Relaxed structures: amorphous SiO2/HfO2 with an oxide layer of 50% Nd and 50% Ta

Each slab has the added oxide between SiO2 below and HfO2 above. Learned potentials melted, quenched and relaxed it. DFT then relaxed only its middle, for up to 12 steps.

A slab (Hf24Nd4O112Si24Ta4), relaxed in r2SCAN:
168
Lattice="10.5 0 0 0 10.5 0 0 0 30" pbc="T T F"
O 1.109 0.936 5.44
O 3.78 10.468 5.362
O 6.567 9.819 5.62
O 9.047 0.356 5.651
O 8.426 7.992 5.779
Si 2.573 0.771 6.121
Si 8.095 9.594 6.153
Si 10.237 1.318 6.275
O 10.096 2.97 6.286
O 6.473 6.124 6.277
Si 5.128 10.182 6.286
O 3.135 2.263 6.46
O 8.878 5.301 6.524
Si 7.968 6.648 6.634
O 5.051 3.951 6.805
O 5.435 1.147 6.968
Si 9.962 4.317 7.248
O 4.681 8.892 7.171
Si 4.541 2.48 7.256
Si 5.628 5.337 7.428
O 0.673 5.413 7.527
O 2.347 10.496 7.557
O 10.433 0.871 7.83
O 8.275 9.634 7.765
O 2.32 7.533 7.946
O 4.578 6.407 8.036
O 7.896 7.128 8.204
Si 3.906 7.888 8.185
Si 0.96 6.769 8.421
O 10.276 7.886 8.409
O 6.603 4.826 8.627
Si 1.273 0.52 8.661
O 9.624 3.639 8.695
Si 8.754 8.41 8.717
O 4.354 2.448 8.862
Si 8.058 4.236 9.282
O 1.899 1.781 9.425
O 4.149 8.424 9.672
O 0.95 9.985 9.85
Si 3.137 2.638 9.972
O 1.224 6.37 9.977
O 2.489 4.106 10.133
O 7.62 2.987 10.19
O 8.604 5.475 10.168
O 8.538 8.662 10.277
O 4.954 0.171 10.785
Si 1.665 5.209 11.031
Si 4.214 9.225 11.049
O 3.671 2.206 11.475
Si 1.214 9.975 11.464
O 0.203 4.773 11.689
Si 9.184 5.339 11.673
O 2.725 9.39 11.669
Si 7.595 2.863 11.811
Si 9.017 8.412 11.8
Si 5.012 1.35 11.944
O 0.013 8.986 12.042
O 5.978 2.697 12.129
O 5.127 8.392 12.124
O 2.675 5.605 12.206
O 0.992 0.784 12.336
O 9.023 6.848 12.269
O 8.371 1.637 12.381
O 8.138 4.306 12.412
O 7.978 9.282 12.711
O 5.433 0.397 13.217
Nd 4.386 4.854 13.327
Ta 6.168 9.073 13.583
Nd 9.771 0.65 13.73
O 6.742 7.234 13.969
O 3.864 2.959 14.511
O 9.898 8.043 14.661
O 10.196 3.065 14.783
O 4.215 6.282 14.966
O 8.586 5.365 15.07
Ta 8.324 7.279 15.146
O 4.784 8.972 15.062
O 7.391 9.285 15.249
O 7.796 2.678 15.498
Si 8.968 3.832 15.507
O 0.278 0.277 15.865
Si 4.36 7.554 15.898
Ta 4.13 2.593 16.283
O 5.626 1.077 16.44
Nd 0.567 8.779 16.6
Nd 0.816 2.317 16.689
O 5.786 3.464 16.653
Si 6.889 2.166 16.781
O 2.986 7.828 16.778
Hf 6.206 9.62 16.834
O 2.981 1.107 16.879
O 5.63 7.661 16.939
O 2.887 3.852 16.972
O 8.714 7.628 16.969
O 7.871 0.669 17.113
O 9.367 3.952 17.097
O 7.255 2.514 18.449
O 1.922 9.411 18.623
O 4.605 9.63 18.559
O 9.833 1.942 18.67
O 4.43 2.41 18.743
O 1.933 5.948 18.684
O 7.242 5.865 18.708
O 7.208 9.318 18.665
O 9.725 9.497 18.686
O 1.896 2.416 18.841
O 4.41 5.874 18.823
Hf 3.139 0.666 18.945
Hf 8.469 4.28 18.93
O 9.731 5.959 18.877
Hf 3.156 7.591 18.878
Ta 8.471 0.567 18.961
Hf 3.088 4.221 19.019
Hf 8.385 7.547 19.035
O 7.007 0.712 20.247
Hf 5.77 2.454 20.232
Hf 5.816 5.865 20.231
Hf 0.543 2.354 20.317
Hf 0.624 5.947 20.279
Hf 0.593 9.407 20.282
Hf 5.752 9.385 20.252
O 6.93 4.104 20.425
O 1.721 7.689 20.446
O 1.705 0.609 20.514
O 1.657 4.184 20.52
O 6.904 7.637 20.482
O 9.622 4.006 20.61
O 4.385 7.787 20.607
O 4.444 0.634 20.691
O 9.609 0.589 20.73
O 4.404 4.111 20.713
O 9.657 7.736 20.696
O 0.284 2.396 22.37
O 5.537 2.397 22.375
O 0.287 5.892 22.368
O 5.537 5.898 22.376
O 0.286 9.393 22.369
O 5.54 9.393 22.374
O 3.012 2.399 22.572
O 8.257 2.397 22.563
O 3.01 5.9 22.57
O 8.26 5.9 22.563
O 3.009 9.401 22.572
O 8.261 9.397 22.564
Hf 9.374 4.148 22.849
Hf 4.125 0.649 22.863
Hf 9.375 0.649 22.851
Hf 4.126 4.151 22.86
Hf 9.376 7.648 22.85
Hf 4.124 7.651 22.862
Hf 1.538 2.398 23.956
Hf 6.791 2.396 23.957
Hf 1.538 5.896 23.956
Hf 6.793 5.898 23.957
Hf 1.536 9.397 23.957
Hf 6.794 9.395 23.957
O 0.245 0.648 24.325
O 5.499 0.647 24.332
O 0.245 4.149 24.324
O 5.498 4.151 24.332
O 0.244 7.648 24.325
O 5.498 7.653 24.332
O 2.685 0.649 24.387
O 7.941 0.647 24.379
O 2.686 4.148 24.384
O 7.939 4.148 24.376
O 2.684 7.648 24.385
O 7.941 7.646 24.38

A slab (Hf24Nd4O112Si24Ta4), relaxed in r2SCAN:
168
Lattice="10.5 0 0 0 10.5 0 0 0 30" pbc="T T F"
O 0.8 4.905 5.435
O 2.121 7.28 5.419
O 3.674 9.359 5.724
O 4.831 1.484 5.829
O 0.813 2.128 5.78
O 10.127 7.461 5.79
O 3.021 3.514 5.896
Si 0.868 6.426 6.003
O 6.137 9.443 6.059
Si 1.425 3.586 6.183
O 0.05 10.174 6.193
Si 4.831 10.38 6.303
Si 3.241 7.932 6.391
Si 4.372 2.923 6.584
O 5.405 4.219 6.569
O 4.287 6.705 6.575
Si 9.913 8.779 6.744
O 6.742 6.724 6.812
Si 0.687 0.964 6.93
O 8.355 8.876 6.973
Si 6.857 8.357 7.055
Si 5.452 5.758 7.182
O 1.055 6.288 7.621
O 2.126 0.716 7.673
O 1.073 3.748 7.759
O 2.691 8.242 7.908
O 4.603 10.493 7.895
O 4.023 2.496 8.127
O 10.264 1.556 8.154
O 0.096 8.623 8.206
Si 3.498 0.993 8.525
Si 1.317 7.613 8.511
O 6.269 8.581 8.541
O 5.309 5.519 8.789
Si 0.381 2.865 8.913
O 9.735 3.773 9.574
O 1.565 2.66 9.943
O 3.274 0.788 10.099
O 1.441 7.265 10.082
Si 6.38 8.409 10.144
Si 6.101 5.369 10.206
O 7.339 4.33 10.254
O 6.567 6.857 10.572
O 7.801 9.05 10.592
Si 8.799 3.955 10.875
Si 2.441 1.851 10.997
O 5.128 9.032 10.972
O 5.108 4.874 11.366
O 2.577 5.423 11.648
Si 1.919 6.915 11.597
O 8.951 2.597 11.738
O 3.456 2.877 11.748
O 9.283 5.183 11.818
O 1.399 1.457 12.134
Si 3.768 4.441 12.093
O 2.982 8.017 12.088
Si 8.407 9.041 12.085
O 9.731 9.951 12.101
Si 4.135 9.144 12.282
O 0.659 6.848 12.607
O 3.639 0.1 12.672
O 8.674 7.582 12.737
Hf 9.981 1.244 12.763
Si 9.662 6.31 12.9
O 7.293 9.772 12.995
O 5.008 8.684 13.647
O 3.937 4.31 13.7
Nd 3.013 1.748 14.142
Si 6.254 9.625 14.2
O 8.586 1.25 14.271
O 0.678 1.084 14.407
O 9.508 5.711 14.429
O 6.09 3.05 14.531
O 5.834 0.577 14.763
Si 4.992 4.134 14.988
O 1.584 3.516 15.295
O 5.701 5.486 15.324
Ta 7.325 1.851 15.41
O 2.595 7.821 15.432
O 6.822 8.736 15.419
Si 0.748 0.584 15.913
Nd 4.884 7.433 15.913
O 2.386 0.386 16.102
O 4.021 3.321 16.053
O 8.308 3.476 16.06
O 0.251 9.506 16.121
Ta 9.163 5.116 16.217
O 7.99 6.432 16.741
Ta 2.263 4.182 16.831
Ta 2.137 8.85 16.827
Nd 8.573 8.979 16.832
O 7.557 0.765 16.912
O 0.447 5.331 16.945
O 0.053 1.444 17.024
O 3.472 5.73 17.001
O 3.872 9.136 17.356
O 2.205 2.796 18.152
O 1.615 7.71 18.296
Nd 3.913 0.912 18.367
O 5.64 7.367 18.414
O 5.787 2.254 18.598
O 9.043 4.945 18.613
O 9.1 7.536 18.682
O 5.87 10.095 18.742
O 1.775 10.283 18.675
O 5.663 4.918 18.82
O 9.06 10.145 18.789
O 8.967 2.218 18.868
Hf 0.134 1.039 19.004
O 2.066 5.166 18.959
Hf 3.999 6.093 18.966
Hf 7.319 6.225 18.98
Hf 7.309 1.038 19.118
Hf 0.264 6.233 19.065
O 3.697 7.687 20.158
Hf 5.509 8.843 20.19
Hf 2.027 8.955 20.242
O 3.778 2.428 20.287
O 0.473 2.496 20.348
Hf 5.562 3.471 20.253
Hf 2.172 3.592 20.273
Hf 9.029 3.624 20.282
O 7.263 7.683 20.403
Hf 9.062 8.821 20.352
O 0.366 7.689 20.519
O 3.798 10.142 20.629
O 7.284 2.45 20.666
O 0.193 5.005 20.703
O 3.886 4.956 20.711
O 7.423 5.012 20.674
O 0.261 10.24 20.739
O 7.379 10.21 20.773
O 2.071 3.823 22.374
O 5.568 3.825 22.376
O 9.069 3.819 22.378
O 2.07 9.071 22.39
O 5.568 9.072 22.39
O 9.069 9.068 22.388
O 2.07 1.097 22.577
O 5.573 1.097 22.579
O 9.07 1.092 22.582
O 2.069 6.349 22.575
O 5.575 6.349 22.579
O 9.072 6.347 22.575
Hf 0.32 5.234 22.86
Hf 3.821 5.237 22.86
Hf 7.322 5.235 22.863
Hf 0.322 10.483 22.873
Hf 3.82 10.484 22.873
Hf 7.319 10.482 22.875
Hf 2.071 2.573 23.959
Hf 5.571 2.573 23.96
Hf 9.071 2.568 23.962
Hf 2.071 7.816 23.969
Hf 5.572 7.818 23.971
Hf 9.072 7.815 23.969
O 0.323 3.863 24.33
O 3.817 3.865 24.331
O 7.317 3.862 24.332
O 0.321 9.11 24.345
O 3.819 9.11 24.345
O 7.316 9.109 24.346
O 0.321 1.425 24.392
O 3.821 1.426 24.39
O 7.321 1.424 24.395
O 0.32 6.669 24.39
O 3.821 6.67 24.389
O 7.326 6.669 24.393

A slab (Hf24Nd4O112Si24Ta4), relaxed in r2SCAN:
168
Lattice="10.5 0 0 0 10.5 0 0 0 29" pbc="T T F"
O 8.537 1.519 5.009
O 7.627 9.33 5.045
O 7.318 6.586 5.111
O 9.685 7.836 5.241
O 8.149 4.062 5.284
O 0.241 3.421 5.351
O 1.026 5.926 5.515
Si 7.677 0.293 5.739
Si 9.214 2.897 5.668
O 5.529 4.662 5.655
Si 8.112 7.9 5.675
Si 7.079 5.138 5.845
O 2.837 4.144 5.903
Si 0.442 7.311 6.093
O 6.146 0.677 6.173
Si 1.261 4.443 6.152
O 1.574 8.473 6.359
Si 4.309 4.074 6.581
O 4.557 2.524 6.893
O 8.451 0.153 7.157
O 9.367 2.627 7.266
O 7.882 7.853 7.296
O 7.405 5.312 7.437
Si 5.653 1.527 7.492
O 10.353 6.924 7.544
O 3.285 7.091 7.657
Si 2.449 8.462 7.743
O 0.984 4.418 7.772
Si 8.473 1.536 8.025
O 4.376 4.827 8.016
O 7.002 2.208 8.095
O 3.362 9.729 8.091
Si 7.291 6.694 8.285
O 5.745 7.101 8.433
Si 4.351 6.326 8.592
O 5.175 0.711 8.784
Si 0.117 7.575 9.03
O 1.465 8.44 9.013
O 2.769 1.671 9.065
Si 3.677 0.306 9.238
O 9.074 0.946 9.422
Si 0.8 4.71 9.351
O 9.565 8.675 9.611
O 7.932 6.444 9.753
O 2.215 4.201 9.918
O 0.459 6.229 9.856
O 3.887 6.264 10.135
O 10.148 3.893 10.156
Si 2.784 2.74 10.271
Si 9.309 10.12 10.33
O 3.495 10.22 10.694
O 4.093 2.855 11.159
Si 7.524 6.089 11.301
O 8.012 9.893 11.264
O 0.078 10.49 11.309
O 1.672 2.18 11.392
O 6.041 5.457 11.392
Si 4.579 6.141 11.591
Si 9.817 3.964 11.758
O 8.514 4.959 11.937
Si 0.426 1.376 12.075
O 9.628 2.359 12.11
O 7.582 7.46 12.18
O 4.702 7.584 12.223
Si 7.503 9.049 12.536
Nd 3.368 9.283 12.646
O 3.688 5.256 12.739
O 0.378 4.523 12.848
O 6.075 9.771 12.955
Nd 3.213 2.771 13.214
O 2.213 7.432 13.398
O 1.141 1.091 13.514
O 4.227 0.771 13.826
O 8.388 9.268 13.866
Si 3.142 6.282 13.962
Si 5.693 0.242 14.226
O 6.709 1.397 14.682
O 4.55 6.544 14.825
O 9.375 2.996 14.878
Nd 10.278 5.345 14.861
O 2.209 5.457 15.044
O 6.383 4.38 15.24
O 2.626 2.931 15.543
O 5.59 9.667 15.492
Nd 0.637 1.722 15.624
O 2.737 8.792 15.629
Hf 7.612 2.86 15.675
O 7.266 7.21 15.659
O 10.087 7.753 15.735
Hf 8.446 8.875 15.777
Ta 5.897 6.014 16.062
O 9.331 0.264 16.168
O 8.547 4.639 16.617
Hf 2.601 4.396 16.835
Hf 1.265 8.178 16.772
Ta 4.255 9.134 16.769
O 3.396 0.464 16.928
O 0.544 4.125 16.874
O 4.479 4.998 17.154
O 4.883 7.446 17.327
O 1.463 6.387 17.483
O 8.116 2.332 17.657
O 7.877 9.357 17.765
O 5.551 2.392 17.913
Ta 9.451 3.919 18.041
O 0.349 9.591 17.96
O 0.021 2.1 18.116
O 6.686 5.898 18.113
Hf 9.214 0.409 18.201
O 2.827 2.79 18.34
O 2.729 8.661 18.297
O 5.181 9.948 18.306
Ta 4.17 1.246 18.453
O 9.576 5.797 18.751
Hf 4.734 5.948 19.005
O 2.888 5.322 19.26
Hf 6.781 2.487 19.531
Hf 1.043 5.987 19.469
Hf 6.779 9.285 19.531
Hf 1.379 2.272 19.635
Hf 1.53 9.514 19.634
O 7.805 0.641 19.659
O 8.264 3.903 19.689
O 2.726 0.689 19.751
Hf 7.75 6 19.764
O 0.44 4.067 19.976
O 5.588 4.348 20.045
O 8.11 7.883 19.977
O 0.157 0.598 20.076
O 5.312 1.069 20.119
O 5.41 7.625 20.052
O 0.558 7.785 20.129
O 1.45 2.47 21.735
O 6.697 2.475 21.715
O 1.448 5.974 21.738
O 6.695 5.979 21.717
O 1.449 9.477 21.736
O 6.695 9.485 21.713
O 4.168 2.477 21.919
O 9.422 2.472 21.922
O 4.166 5.979 21.915
O 9.423 5.975 21.925
O 4.166 9.478 21.916
O 9.422 9.474 21.921
Hf 0.04 0.723 22.217
Hf 5.285 0.728 22.197
Hf 0.037 4.223 22.22
Hf 5.284 4.228 22.198
Hf 0.038 7.726 22.22
Hf 5.283 7.73 22.196
Hf 2.704 2.474 23.317
Hf 7.945 2.473 23.303
Hf 2.704 5.976 23.317
Hf 7.945 5.976 23.304
Hf 2.704 9.476 23.318
Hf 7.945 9.477 23.302
O 1.409 0.727 23.694
O 3.853 0.725 23.735
O 6.653 0.732 23.674
O 9.095 0.722 23.736
O 1.407 4.225 23.694
O 3.852 4.227 23.732
O 6.652 4.23 23.671
O 9.091 4.223 23.735
O 1.409 7.727 23.695
O 3.853 7.726 23.734
O 6.653 7.735 23.667
O 9.093 7.726 23.737

A slab (Hf24Nd4O112Si24Ta4), relaxed in r2SCAN:
168
Lattice="10.5 0 0 0 10.5 0 0 0 30" pbc="T T F"
O 0.289 7.352 5.493
O 8.168 8.371 5.492
O 5.524 9.154 5.623
O 7.539 0.433 5.652
O 8.546 5.795 5.701
O 2.95 8.216 5.698
O 7.878 3.098 6.027
Si 9.219 7.242 6.026
Si 7.068 9.426 6.094
O 3.415 0.221 6.354
O 9.895 1.526 6.421
O 10.325 4.081 6.399
Si 1.636 7.568 6.42
Si 4.06 9.236 6.353
Si 8.265 1.59 6.529
O 1.94 2.366 6.547
Si 8.732 4.411 6.52
Si 0.412 2.685 6.963
O 2.099 6.208 7.193
Si 2.875 1.327 7.398
O 9.375 7.399 7.644
O 1.203 8.597 7.61
O 7.112 9.356 7.726
O 4.313 8.902 7.904
O 4.19 2.051 8.044
O 7.849 1.303 8.108
O 8.316 4.594 8.064
Si 10.303 8.498 8.407
O 9.588 9.929 8.357
O 1.874 0.763 8.588
O 0.317 2.795 8.592
O 5.764 4.244 8.593
O 3.12 4.274 8.618
Si 2.657 5.803 8.667
Si 8.041 10.284 8.693
Si 4.426 3.384 8.946
O 3.954 6.67 9.123
Si 7.241 4.396 9.312
Si 4.417 8.194 9.346
Si 1.044 1.751 9.603
O 1.432 6.024 9.673
O 5.946 8.133 9.859
O 10.079 8.18 10.015
O 7.174 5.83 10.117
O 7.928 9.92 10.261
O 10.492 0.889 10.483
O 4.508 3.076 10.53
O 7.437 3.302 10.468
O 3.565 8.889 10.539
O 2.003 2.423 10.727
Si 6.582 7.081 10.898
Si 8.931 8.827 10.979
Si 1.48 5.864 11.295
Si 3.174 3.259 11.488
O 2.678 4.791 11.605
O 7.928 7.724 11.654
Si 0.304 0.215 11.924
O 0.094 5.389 11.865
O 1.898 7.312 11.893
Si 2.678 8.707 11.893
O 1.73 10.021 11.889
O 5.473 6.886 12.062
O 9.679 9.552 12.212
Nd 6.511 2.743 12.487
O 3.836 2.764 12.846
O 0.164 1.326 13.078
O 6.689 4.975 13.23
Nd 9.027 5.529 13.339
O 3.399 8.804 13.338
O 8.006 0.904 13.411
O 8.786 3.279 13.431
Si 5.529 6.099 13.507
Si 9.279 1.817 13.78
O 4.197 5.479 14.075
O 5.623 10.367 14.056
O 9.117 7.616 14.513
Nd 7.618 9.44 14.635
O 6.108 7.17 14.687
Ta 3.979 9.999 14.717
O 3.169 1.08 14.882
O 5.701 2.647 15.01
Nd 3.452 3.494 15.002
O 9.624 1.573 15.376
O 10.17 5.414 15.451
O 1.502 2.843 16.212
Ta 9.573 6.966 16.196
O 7.346 0.438 16.446
Ta 6.552 2.141 16.527
O 4.271 9.389 16.475
Hf 5.874 6.389 16.576
O 7.838 6.017 16.715
Ta 0.233 1.741 16.842
O 7.877 3.376 16.756
O 4.624 4.853 16.752
O 0.699 7.865 16.76
O 8.429 8.635 16.831
O 0.968 10.461 17.066
Si 0.956 9.037 17.857
O 5.639 7.739 17.985
O 5.525 2.591 18.056
O 10.176 3.272 18.122
O 9.413 0.951 18.276
Hf 8.198 4.592 18.334
Hf 8.126 9.905 18.32
O 3.183 0.744 18.383
O 9.812 5.94 18.425
Hf 4.369 9.713 18.498
O 6.294 5.35 18.647
O 2.752 5.824 18.593
O 6.221 0.107 18.696
O 2.585 3.339 18.663
O 2.336 8.686 18.691
Hf 4.357 4.409 18.772
Hf 1.037 4.647 18.943
O 10.23 8.886 18.962
O 7.866 3.117 19.687
O 7.806 8.355 19.706
Hf 6.194 7.078 19.895
Hf 2.815 1.797 19.986
Hf 6.186 1.762 20.002
Hf 9.727 2.005 20.034
Hf 2.882 7.197 20.028
Hf 9.543 7.253 20.038
O 4.531 8.383 20.121
O 4.596 3.092 20.288
O 0.963 0.872 20.416
O 4.471 5.853 20.437
O 8.035 5.921 20.423
O 0.949 6.305 20.409
O 4.473 0.573 20.531
O 8.049 0.686 20.495
O 0.631 3.546 20.461
O 2.719 1.848 22.131
O 6.215 1.845 22.13
O 9.718 1.843 22.13
O 2.711 7.096 22.126
O 6.218 7.094 22.128
O 9.72 7.093 22.128
O 2.717 4.57 22.321
O 6.218 4.568 22.321
O 9.718 4.565 22.317
O 2.718 9.822 22.322
O 6.217 9.818 22.32
O 9.718 9.818 22.319
Hf 0.969 0.438 22.613
Hf 4.468 0.439 22.614
Hf 7.968 0.436 22.612
Hf 0.967 5.688 22.61
Hf 4.467 5.686 22.609
Hf 7.969 5.685 22.61
Hf 2.717 3.102 23.714
Hf 6.217 3.1 23.713
Hf 9.718 3.101 23.712
Hf 9.718 8.35 23.711
Hf 2.716 8.35 23.71
Hf 6.217 8.351 23.709
O 0.968 1.81 24.085
O 4.468 1.811 24.086
O 7.967 1.809 24.082
O 0.965 4.252 24.139
O 4.467 4.252 24.139
O 7.969 4.251 24.14
O 0.967 7.059 24.083
O 4.463 7.06 24.077
O 7.969 7.059 24.08
O 0.966 9.501 24.14
O 4.468 9.501 24.139
O 7.967 9.5 24.139

A slab (Hf24Nd4O112Si24Ta4), relaxed in r2SCAN:
168
Lattice="10.5 0 0 0 10.5 0 0 0 30" pbc="T T F"
O 8.62 4.161 5.362
O 0.747 5.16 5.52
O 5.714 4.137 5.554
O 2.702 7.331 5.647
O 5.277 7.773 5.834
O 3.892 2.138 5.982
Si 7.195 4.681 6.032
O 7.341 6.293 5.971
Si 10.064 4.243 6.182
Si 2.022 5.938 6.237
O 3.81 9.864 6.159
O 3.202 4.806 6.27
Si 4.367 3.67 6.405
Si 3.845 8.242 6.402
O 0.061 2.708 6.531
O 7.486 8.92 6.62
Si 6.628 7.547 6.688
O 9.301 0.423 6.8
Si 3.911 0.792 6.94
O 9.757 8.275 7.534
Si 8.727 9.537 7.451
O 7.202 4.192 7.57
O 9.688 4.899 7.633
O 1.394 6.51 7.62
Si 9.943 1.676 7.655
O 5.21 1.019 7.936
O 2.667 0.768 7.951
O 4.679 3.568 7.994
O 3.847 7.892 8.006
O 6.277 7.185 8.255
Si 0.535 7.675 8.34
Si 8.517 4.153 8.49
O 8.979 2.593 8.607
O 1.433 8.998 8.584
O 0.371 0.977 8.787
Si 5.148 2.332 8.923
O 8.257 10.079 8.902
Si 1.675 0.043 8.988
Si 4.896 7.31 9.112
O 6.47 2.84 9.726
O 8.344 5.08 9.737
O 4.142 6.018 9.76
O 0.081 7.215 9.852
O 4.105 2.043 10.116
O 5.346 8.18 10.41
O 2.106 0.133 10.531
Si 8.203 10.104 10.517
O 7.219 0.809 10.948
Si 6.956 2.384 11.225
Si 3.464 5.696 11.227
O 1.847 5.886 11.207
O 7.764 8.659 11.154
Si 8.236 5.133 11.321
Si 0.427 6.64 11.341
O 9.583 10.35 11.301
Si 6.448 7.742 11.518
Si 4.147 2.618 11.629
O 3.726 4.152 11.614
O 7.037 6.21 11.579
O 7.922 3.594 11.763
O 9.67 5.693 11.83
Si 2.003 0.614 12.066
O 5.665 2.443 12.245
O 4.169 6.607 12.322
O 0.639 1.382 12.505
O 3.125 1.716 12.457
O 0.454 7.705 12.591
Si 9.759 0.566 12.788
O 2.283 9.845 13.021
O 6.197 8.126 13.065
O 8.435 1.332 13.23
Nd 8.604 7.971 13.79
O 10.1 9.918 13.896
Hf 4.682 7.205 14.173
Ta 1.325 8.569 14.206
O 8.227 5.893 14.429
O 2.66 7.353 14.491
O 4.628 1.13 14.642
Nd 6.873 1.635 14.859
O 5.671 5.739 15.067
O 2.005 2.654 15.156
O 4.87 8.783 15.337
Ta 2.989 1.054 15.371
Si 7.208 5.369 15.54
O 10.496 7.969 15.487
O 1.792 10.032 15.548
O 7.802 9.081 15.608
O 7.422 3.742 15.859
O 8.716 1.352 16.199
O 10.26 4.414 16.202
Ta 1.388 3.672 16.703
Hf 6.224 9.014 16.722
O 2.935 4.802 16.845
Nd 10.141 10.118 16.769
O 7.529 6.192 16.941
O 6.205 0.535 17.011
O 3.322 1.328 17.144
Hf 8.956 2.954 17.218
O 0.419 2.237 17.501
O 1.992 7.268 17.489
Nd 10.112 6.583 17.613
O 5.176 7.252 17.617
Ta 3.511 6.374 17.945
O 0.976 4.659 18.471
O 7.397 9.243 18.495
O 7.945 4.181 18.582
O 9.886 8.633 18.558
O 1.301 10.227 18.589
O 4.785 4.887 18.782
Hf 6.68 5.874 18.831
O 4.697 9.939 18.865
Hf 3.009 0.544 18.998
Hf 6.609 0.566 18.988
O 8.371 1.694 18.98
O 8.472 6.626 19.438
O 3.421 7.149 19.711
O 3.175 2.265 19.818
O 0.634 6.874 20.036
O 6.044 2.177 20.083
Hf 0.869 8.85 20.055
O 6.235 7.338 20.215
Hf 8.13 8.422 20.183
Hf 7.939 3.223 20.345
Hf 4.526 3.591 20.315
Hf 0.987 5.007 20.363
Hf 4.659 8.539 20.38
O 2.788 9.734 20.729
O 9.689 4.282 20.825
O 6.454 4.604 20.768
O 6.447 9.861 20.799
O 2.882 4.7 20.884
O 9.734 9.622 20.873
O 1.055 3.304 22.464
O 4.554 3.309 22.462
O 8.062 3.304 22.464
O 1.058 8.553 22.472
O 4.557 8.558 22.47
O 8.066 8.553 22.473
O 1.054 0.581 22.667
O 4.556 0.583 22.661
O 8.058 0.579 22.666
O 1.057 5.832 22.665
O 4.558 5.836 22.657
O 8.059 5.832 22.662
Hf 2.808 4.721 22.945
Hf 6.307 4.722 22.945
Hf 9.808 4.719 22.95
Hf 2.804 9.97 22.954
Hf 6.306 9.97 22.954
Hf 9.808 9.967 22.958
Hf 4.555 2.059 24.046
Hf 1.055 2.059 24.052
Hf 8.056 2.056 24.05
Hf 1.058 7.304 24.056
Hf 4.559 7.306 24.052
Hf 8.061 7.303 24.055
O 2.804 3.354 24.42
O 6.304 3.353 24.416
O 9.805 3.352 24.425
O 2.806 8.601 24.428
O 6.309 8.601 24.425
O 9.811 8.6 24.435
O 2.806 0.913 24.476
O 6.304 0.913 24.474
O 9.804 0.911 24.48
O 2.811 6.159 24.474
O 6.308 6.159 24.473
O 9.807 6.157 24.478
